Relaxed surfaces of ON2Nd3 (Immm)

Miller indices refer to the conventional cell with roughly a = 3.6 Å, b = 10.8 Å, c = 5.1 Å. A slab's termination, or an adsorbate's site, needn't be the most stable one. Unless it was free, the lattice is the bulk crystal's, which may come from another functional.

A (001) slab (10 N, 15 Nd and 5 O atoms), relaxed in r2SCAN:
30
Lattice="3.6135 0 0 0 10.8401 0 0 0 25.7385" pbc="T T F"
Nd 0 0 7.818
N 1.807 1.832 7.862
Nd 0 3.553 7.864
O 1.807 5.42 7.888
Nd 0 7.287 7.864
N 1.807 9.008 7.862
O 0 0 10.229
N 0 3.593 10.227
N 0 7.247 10.227
Nd 1.807 1.834 10.352
Nd 1.807 5.42 10.355
Nd 1.807 9.006 10.352
Nd 0 0 12.869
N 1.807 1.836 12.869
Nd 0 3.566 12.869
O 1.807 5.42 12.869
Nd 0 7.275 12.869
N 1.807 9.004 12.869
Nd 1.807 1.834 15.387
Nd 1.807 5.42 15.383
Nd 1.807 9.006 15.387
O 0 0 15.51
N 0 3.593 15.512
N 0 7.247 15.512
Nd 0 0 17.92
N 1.807 1.832 17.877
Nd 0 3.553 17.875
O 1.807 5.42 17.85
Nd 0 7.287 17.875
N 1.807 9.008 17.877

A (130) slab (10 N, 15 Nd and 5 O atoms), relaxed in r2SCAN:
30
Lattice="5.1092 0 0 -2.5546 7.6652 0 0 0 25.8055" pbc="T T F"
N 0 0.037 7.923
Nd 2.555 0.037 7.892
Nd 0 2.497 7.856
N 2.555 2.553 7.898
O 0 5.082 7.881
Nd 2.555 5.098 7.912
O 0 2.549 10.25
N 2.555 5.111 10.267
N 0 7.655 10.277
Nd 2.555 2.546 10.388
Nd 0 5.14 10.407
Nd 2.555 7.631 10.366
O 0 0 12.903
Nd 2.555 0 12.903
Nd 0 2.59 12.934
N 2.555 2.561 12.91
N 0 5.105 12.895
Nd 2.555 5.075 12.872
Nd 0 0.034 15.439
Nd 2.555 2.526 15.398
Nd 0 5.119 15.417
N 2.555 0.01 15.529
N 0 2.554 15.539
O 2.555 5.116 15.556
Nd 0 2.567 17.894
O 2.555 2.584 17.924
N 0 5.113 17.908
Nd 2.555 5.168 17.95
Nd 0 7.628 17.913
N 2.555 7.628 17.883

A (150) slab (24 N, 36 Nd and 12 O atoms), relaxed in r2SCAN:
72
Lattice="5.1092 0 0 0 21.0699 0 0 0 26.6745" pbc="T T F"
O 0 0.242 7.938
Nd 2.555 0.21 7.885
Nd 2.555 13.237 8.392
N 2.555 2.416 8.531
N 0 13.301 8.53
Nd 0 2.535 8.563
N 0 4.945 9.139
Nd 2.555 4.916 9.11
Nd 0 15.52 9.054
N 2.555 15.459 9.105
Nd 0 7.37 9.733
O 2.555 7.354 9.684
Nd 2.555 17.904 9.725
O 0 17.939 9.769
N 2.555 20.466 10.096
Nd 0 20.422 10.231
N 0 9.805 10.339
Nd 2.555 9.814 10.292
N 2.555 12.362 10.623
Nd 0 12.268 10.65
Nd 2.555 1.811 10.942
N 0 1.867 10.87
O 2.555 4.343 11.412
O 0 14.887 11.407
Nd 0 4.322 11.55
Nd 2.555 14.847 11.514
N 0 6.83 12.035
N 2.555 17.37 12.011
Nd 2.555 6.819 12.161
Nd 0 17.393 12.171
N 2.555 9.315 12.607
Nd 0 9.281 12.674
N 0 19.845 12.72
Nd 2.555 19.825 12.705
O 0 11.795 13.258
Nd 2.555 11.797 13.3
Nd 0 1.217 13.375
O 2.555 1.218 13.416
Nd 2.555 3.732 14.001
N 2.555 14.239 13.955
Nd 0 14.259 13.97
N 0 3.698 14.067
Nd 0 6.194 14.514
Nd 2.555 16.69 14.504
N 2.555 6.183 14.639
N 0 16.714 14.663
Nd 2.555 8.691 15.124
Nd 0 19.237 15.161
O 0 8.67 15.263
O 2.555 19.196 15.267
Nd 0 11.203 15.733
N 2.555 11.147 15.804
Nd 2.555 0.745 16.024
N 0 0.651 16.052
N 2.555 3.208 16.335
Nd 0 3.2 16.382
Nd 2.555 13.661 16.444
N 0 13.617 16.578
Nd 2.555 5.643 16.941
O 2.555 16.144 16.905
Nd 0 16.179 16.949
O 0 5.66 16.99
N 2.555 8.069 17.535
Nd 0 8.097 17.564
N 0 18.624 17.57
Nd 2.555 18.563 17.62
Nd 2.555 10.478 18.111
N 0 10.598 18.143
N 2.555 20.782 18.145
Nd 0 20.846 18.283
O 2.555 12.771 18.736
Nd 0 12.803 18.79

A (010) slab (12 N, 18 Nd and 6 O atoms), relaxed in r2SCAN:
36
Lattice="5.1092 0 0 0 7.227 0 0 0 31.7801" pbc="T T F"
O 0 0 8.016
Nd 2.555 0.001 7.987
N 2.555 1.624 9.605
N 2.555 5.604 9.603
Nd 0 1.732 9.663
Nd 0 5.494 9.661
Nd 2.555 3.613 11.234
N 0 -0.001 11.336
N 0 3.614 11.307
Nd 2.555 0 11.452
Nd 0 1.83 13.202
O 2.555 1.85 13.169
Nd 0 5.397 13.196
O 2.555 5.376 13.17
Nd 2.555 0.001 15.049
N 0 3.618 15.003
Nd 2.555 3.613 15.017
N 0 7.222 15.003
Nd 0 5.42 16.731
Nd 0 1.807 16.764
N 2.555 1.803 16.777
N 2.555 5.425 16.777
O 0 0.044 18.61
Nd 2.555 0.023 18.584
O 0 3.57 18.611
Nd 2.555 3.59 18.578
Nd 0 5.421 20.328
N 2.555 5.421 20.444
Nd 0 1.807 20.547
N 2.555 1.807 20.473
Nd 2.555 3.688 22.117
Nd 2.555 7.153 22.119
N 0 3.797 22.176
N 0 7.043 22.177
Nd 0 5.42 23.793
O 2.555 5.42 23.764
